Relaxed structures from a DFT study of these cases:
- cleavage on the (211) plane of Si (Fd-3m)
- the (211) surface of Si (Fd-3m); a cut that shares one atomic plane's atoms between the two sides

They can include metastable forms, forms that only their symmetry keeps from distorting, and reference structures, such as a clean host or a free molecule. Many lattices were held, and may come from another functional. Learned potentials proposed many of the starting structures, and made any amorphous part.

A slab (34 Si atoms), relaxed in r2SCAN with the first 10 atoms held:
34
Lattice="3.8467 0 0 0 9.4224 0 0 0 30.3" pbc="T T F"
Si 0 0.785 12.913
Si 0 3.141 12.913
Si 1.923 0 14.023
Si 1.923 7.067 14.023
Si 0 3.926 15.133
Si 0 6.282 15.133
Si 1.923 0.785 16.244
Si 1.923 3.141 16.244
Si 0 0 17.354
Si 0 7.067 17.354
Si 0 3.338 6.126
Si 0 1.166 6.812
Si 1.923 9.368 7.342
Si 1.923 7.019 7.372
Si 0 3.892 8.438
Si 0 6.265 8.448
Si 1.923 0.801 9.602
Si 1.923 3.154 9.584
Si 0 7.049 10.684
Si 0 9.403 10.691
Si 1.923 3.927 11.808
Si 1.923 6.28 11.802
Si 1.923 3.927 18.465
Si 1.923 6.281 18.459
Si 0 0.804 19.576
Si 0 3.158 19.583
Si 1.923 7.054 20.683
Si 1.923 9.407 20.665
Si 0 3.942 21.819
Si 0 6.316 21.829
Si 1.923 0.839 22.925
Si 1.923 3.188 22.895
Si 0 9.042 23.455
Si 0 6.87 24.141

A slab (34 Si atoms, net moment 2 μB), relaxed in r2SCAN with the first 10 atoms held:
34
Lattice="3.8467 0 0 0 9.4224 0 0 0 30.3" pbc="T T F"
Si 0 0.785 12.913
Si 0 3.141 12.913
Si 1.923 0 14.023
Si 1.923 7.067 14.023
Si 0 3.926 15.133
Si 0 6.282 15.133
Si 1.923 0.785 16.244
Si 1.923 3.141 16.244
Si 0 0 17.354
Si 0 7.067 17.354
Si 0 3.359 6.081
Si 0 1.203 6.78
Si 1.923 9.42 7.338
Si 1.923 7.079 7.439
Si 0 3.875 8.404
Si 0 6.25 8.46
Si 1.923 0.813 9.606
Si 1.923 3.167 9.573
Si 0 7.051 10.689
Si 0 9.409 10.691
Si 1.923 3.925 11.805
Si 1.923 6.279 11.806
Si 1.923 3.928 18.461
Si 1.923 6.283 18.462
Si 0 0.799 19.576
Si 0 3.157 19.578
Si 1.923 7.041 20.694
Si 1.923 9.394 20.661
Si 0 3.957 21.807
Si 0 6.332 21.863
Si 1.923 3.129 22.828
Si 1.923 0.787 22.928
Si 0 9.004 23.487
Si 0 6.848 24.186

A slab (34 Si atoms), relaxed in r2SCAN with the first 8 atoms held:
34
Lattice="3.8467 0 0 0 9.4224 0 0 0 31.4" pbc="T T F"
Si 1.923 0 14.023
Si 1.923 7.067 14.023
Si 0 3.926 15.133
Si 0 6.282 15.133
Si 1.923 0.785 16.244
Si 1.923 3.141 16.244
Si 0 0 17.354
Si 0 7.067 17.354
Si 0.006 1.892 6.624
Si 1.929 0.608 7.199
Si 1.927 7.744 7.781
Si 0.004 3.738 8.343
Si 0.004 6.411 8.333
Si 1.926 0.764 9.61
Si 1.928 3.169 9.605
Si 0.002 7.039 10.66
Si 0.003 9.403 10.705
Si 1.925 3.937 11.819
Si 1.925 6.278 11.793
Si 0 0.785 12.92
Si 0.002 3.143 12.916
Si 1.923 3.926 18.461
Si 1.923 6.283 18.458
Si 0 0.79 19.583
Si 3.846 3.132 19.558
Si 1.923 0.03 20.716
Si 1.923 7.087 20.673
Si 3.846 3.899 21.773
Si 3.846 6.306 21.77
Si 1.922 0.647 23.044
Si 1.922 3.323 23.032
Si 3.846 8.732 23.59
Si 3.846 6.45 24.185
Si 1.922 5.166 24.754

A slab (68 Si atoms), relaxed in r2SCAN with the first 16 atoms held:
68
Lattice="3.8467 0 0 0 18.8447 0 0 0 31.4" pbc="T T F"
Si 1.923 0 14.023
Si 1.923 7.067 14.023
Si 1.923 9.422 14.023
Si 1.923 16.489 14.023
Si 0 3.926 15.133
Si 0 6.282 15.133
Si 0 13.348 15.133
Si 0 15.704 15.133
Si 1.923 0.785 16.244
Si 1.923 3.141 16.244
Si 1.923 10.208 16.244
Si 1.923 12.563 16.244
Si 0 0 17.354
Si 0 7.067 17.354
Si 0 9.422 17.354
Si 0 16.489 17.354
Si 0 1.897 6.624
Si 0 11.319 6.624
Si 1.923 0.612 7.197
Si 1.923 10.035 7.197
Si 1.923 7.75 7.783
Si 1.923 17.172 7.783
Si 0 3.744 8.347
Si 0 6.413 8.331
Si 0 13.166 8.347
Si 0 15.836 8.331
Si 1.923 0.763 9.609
Si 1.923 3.169 9.607
Si 1.923 10.185 9.609
Si 1.923 12.592 9.607
Si 0 7.038 10.659
Si 0 9.403 10.704
Si 0 16.46 10.659
Si 0 18.825 10.704
Si 1.923 3.937 11.821
Si 1.923 6.279 11.794
Si 1.923 13.36 11.821
Si 1.923 15.701 11.794
Si 0 0.784 12.92
Si 0 3.142 12.916
Si 0 10.207 12.92
Si 0 12.564 12.916
Si 1.923 3.925 18.461
Si 1.923 6.282 18.458
Si 1.923 13.347 18.461
Si 1.923 15.705 18.458
Si 0 0.788 19.584
Si 0 3.13 19.557
Si 0 10.21 19.584
Si 0 12.552 19.557
Si 1.923 0.029 20.718
Si 1.923 7.087 20.673
Si 1.923 9.451 20.718
Si 1.923 16.509 20.673
Si 0 3.897 21.77
Si 0 6.304 21.768
Si 0 13.32 21.77
Si 0 15.726 21.768
Si 1.923 0.653 23.046
Si 1.923 3.323 23.03
Si 1.923 10.076 23.046
Si 1.923 12.745 23.03
Si 0 8.739 23.595
Si 0 18.162 23.595
Si 0 6.454 24.181
Si 0 15.877 24.181
Si 1.923 5.17 24.754
Si 1.923 14.592 24.754

A slab (68 Si atoms), relaxed in r2SCAN with the first 16 atoms held:
68
Lattice="3.8467 0 0 0 18.8447 0 0 0 31.4" pbc="T T F"
Si 1.923 -0.001 14.022
Si 1.923 7.066 14.022
Si 1.923 9.422 14.022
Si 1.923 16.489 14.022
Si 3.846 3.925 15.133
Si 3.846 6.281 15.133
Si 3.846 13.348 15.133
Si 3.846 15.703 15.133
Si 1.923 0.785 16.243
Si 1.923 3.14 16.243
Si 1.923 10.207 16.243
Si 1.923 12.563 16.243
Si 3.846 -0.001 17.353
Si 3.846 7.066 17.353
Si 3.846 9.422 17.353
Si 3.846 16.489 17.353
Si 0.004 2.295 6.48
Si 1.929 1.094 7.045
Si 3.588 12.233 7.027
Si 1.926 17.792 7.84
Si 1.896 7.363 7.965
Si 1.638 11.37 8.07
Si 3.838 3.759 8.393
Si 0.147 14.174 8.383
Si 0.007 16.529 8.366
Si 3.823 6.156 8.482
Si 1.88 9.381 9.27
Si 2.069 13.292 9.407
Si 1.928 0.732 9.631
Si 1.916 3.12 9.597
Si 3.808 9.233 10.637
Si 0.008 16.611 10.736
Si 0.005 0.089 10.805
Si 3.812 6.894 10.752
Si 1.912 3.855 11.834
Si 1.955 13.392 11.767
Si 1.932 15.747 11.788
Si 1.893 6.181 11.857
Si 3.844 10.176 12.837
Si 3.838 3.134 12.948
Si 0.022 12.554 12.855
Si 3.845 0.819 12.991
Si 1.931 3.931 18.427
Si 1.924 6.247 18.385
Si 1.9 13.357 18.52
Si 1.925 15.734 18.538
Si 0.029 0.885 19.519
Si 0.01 3.211 19.541
Si 3.837 10.163 19.588
Si 3.814 12.518 19.608
Si 1.957 0.172 20.624
Si 1.917 6.977 20.57
Si 1.914 9.299 20.639
Si 1.961 16.677 20.738
Si 3.841 6.333 21.744
Si 0.006 3.946 21.779
Si 3.7 12.619 21.969
Si 0.043 16.529 22.106
Si 1.946 0.91 22.894
Si 1.931 3.307 22.983
Si 1.916 9.381 23.01
Si 1.775 11.737 22.993
Si 0.284 14.541 23.306
Si 0.026 18.548 23.41
Si 3.843 8.119 23.535
Si 3.841 5.971 24.33
Si 2.181 13.678 24.348
Si 1.919 4.77 24.896

A slab (68 Si atoms, net moment 4 μB), relaxed in r2SCAN with the first 16 atoms held:
68
Lattice="3.8467 0 0 0 18.8447 0 0 0 31.4" pbc="T T F"
Si 1.923 -0.001 14.022
Si 1.923 7.066 14.022
Si 1.923 9.422 14.022
Si 1.923 16.489 14.022
Si 3.846 3.925 15.133
Si 3.846 6.281 15.133
Si 3.846 13.348 15.133
Si 3.846 15.703 15.133
Si 1.923 0.785 16.243
Si 1.923 3.14 16.243
Si 1.923 10.207 16.243
Si 1.923 12.563 16.243
Si 3.846 -0.001 17.353
Si 3.846 7.066 17.353
Si 3.846 9.422 17.353
Si 3.846 16.489 17.353
Si 0.001 2.291 6.483
Si 3.745 12.204 6.949
Si 1.925 1.086 7.037
Si 1.923 17.786 7.847
Si 1.914 7.378 7.933
Si 1.82 11.371 8.015
Si 0.073 14.16 8.34
Si 3.843 3.759 8.396
Si 0.002 16.519 8.366
Si 3.838 6.157 8.489
Si 1.91 9.39 9.242
Si 1.996 13.288 9.41
Si 1.926 0.724 9.632
Si 1.92 3.113 9.598
Si 3.836 9.216 10.613
Si 3.835 6.872 10.749
Si 0 16.602 10.74
Si 0.003 0.08 10.805
Si 1.919 3.852 11.835
Si 1.932 13.397 11.767
Si 1.924 15.746 11.796
Si 1.913 6.179 11.859
Si 3.846 10.175 12.827
Si 3.843 3.13 12.949
Si 0.005 12.556 12.855
Si 3.846 0.816 12.991
Si 1.926 3.935 18.427
Si 1.923 6.25 18.385
Si 1.916 13.354 18.521
Si 1.924 15.735 18.549
Si 0.011 0.887 19.516
Si 0.004 3.214 19.54
Si 3.845 10.164 19.58
Si 3.836 12.512 19.609
Si 1.936 0.194 20.626
Si 1.919 6.984 20.571
Si 1.922 9.307 20.636
Si 1.936 16.694 20.761
Si 3.843 6.339 21.744
Si 0.002 3.951 21.778
Si 3.764 12.623 21.966
Si 0.015 16.52 22.133
Si 1.932 0.907 22.886
Si 1.926 3.306 22.981
Si 1.921 9.391 23.011
Si 1.84 11.75 23.037
Si 0.115 14.538 23.359
Si 0.01 18.532 23.443
Si 0 8.123 23.529
Si 3.843 5.979 24.338
Si 2.037 13.704 24.427
Si 1.921 4.774 24.893
